Relaxed crystal structures

Y3ThAs4 (Cmmm), relaxed in r2SCAN:
{"group": "Cmmm", "cell": {"a": 8.299, "b": 11.738, "c": 4.162}, "sites": [["Y", "2a", 0, 0, 0], ["Y", "4f", 0.25, 0.25, 0.5], ["Th", "2b", 0.5, 0, 0], ["As", "4h", 0.2451, 0, 0.5], ["As", "4i", 0, 0.248, 0]]}

Y3ThBi4 (Cmmm), relaxed in r2SCAN:
{"group": "Cmmm", "cell": {"a": 8.995, "b": 12.728, "c": 4.508}, "sites": [["Y", "2a", 0, 0, 0], ["Y", "4f", 0.25, 0.25, 0.5], ["Th", "2b", 0.5, 0, 0], ["Bi", "4h", 0.2442, 0, 0.5], ["Bi", "4i", 0, 0.2474, 0]]}

LaTh3N4 (Cmmm), relaxed in r2SCAN:
{"group": "Cmmm", "cell": {"a": 7.351, "b": 10.4, "c": 3.676}, "sites": [["La", "2a", 0, 0, 0], ["Th", "2b", 0.5, 0, 0], ["Th", "4f", 0.25, 0.25, 0.5], ["N", "4h", 0.2665, 0, 0.5], ["N", "4i", 0, 0.2575, 0]]}

Lu3HfAs4 (Cmmm), relaxed in r2SCAN:
{"group": "Cmmm", "cell": {"a": 7.927, "b": 11.168, "c": 3.945}, "sites": [["Lu", "2a", 0, 0, 0], ["Lu", "4f", 0.25, 0.25, 0.5], ["Hf", "2b", 0.5, 0, 0], ["As", "4h", 0.2579, 0, 0.5], ["As", "4i", 0, 0.2542, 0]]}

Y3HfAs4 (Cmmm), relaxed in r2SCAN:
{"group": "Cmmm", "cell": {"a": 8.079, "b": 11.386, "c": 4.027}, "sites": [["Y", "2a", 0, 0, 0], ["Y", "4f", 0.25, 0.25, 0.5], ["Hf", "2b", 0.5, 0, 0], ["As", "4h", 0.2631, 0, 0.5], ["As", "4i", 0, 0.257, 0]]}
